Relaxed crystal structures

Nd2W2O7(TeO3)2 (P-1), relaxed in r2SCAN:
{"group": "P-1", "cell": {"a": 6.669, "b": 6.927, "c": 11.629, "alpha": 90.2, "beta": 98.15, "gamma": 93.41}, "sites": [["Nd", "2i", 0.1344, 0.3717, 0.3663], ["Nd", "2i", 0.2718, 0.8685, 0.8823], ["W", "2i", 0.251, 0.8832, 0.1886], ["W", "2i", 0.3859, 0.3727, 0.7017], ["Te", "2i", 0.253, 0.3907, 0.0497], ["Te", "2i", 0.3279, 0.8179, 0.5575], ["O", "2i", 0.0116, 0.1024, 0.8525], ["O", "2i", 0.0767, 0.3218, 0.1558], ["O", "2i", 0.1171, 0.6536, 0.4865], ["O", "2i", 0.1529, 0.458, 0.7242], ["O", "2i", 0.1777, 0.8543, 0.679], ["O", "2i", 0.231, 0.6678, 0.0491], ["O", "2i", 0.295, 0.0474, 0.309], ["O", "2i", 0.2995, 0.6556, 0.2802], ["O", "2i", 0.319, 0.2516, 0.5657], ["O", "2i", 0.3439, 0.0423, 0.0718], ["O", "2i", 0.42, 0.1698, 0.8023], ["O", "2i", 0.4883, 0.6111, 0.6223], ["O", "2i", 0.4908, 0.5883, 0.8541]]}

WO3 (Cc), relaxed in HSE06:
{"group": "Cc", "cell": {"a": 10.215, "b": 10.18, "c": 7.223, "beta": 134.43}, "sites": [["W", "4a", 0, 0.0254, 0], ["W", "4a", 0.2216, 0.2599, 0.5145], ["O", "4a", 0.1731, 0.1242, 0.6206], ["O", "4a", 0.1775, 0.1323, 0.2556], ["O", "4a", 0.3101, 0.3802, 0.7589], ["O", "4a", 0.3145, 0.3713, 0.3962], ["O", "4a", 0.4901, 0.1886, 0.7632], ["O", "4a", 0.4986, 0.4408, 0.2553]]}
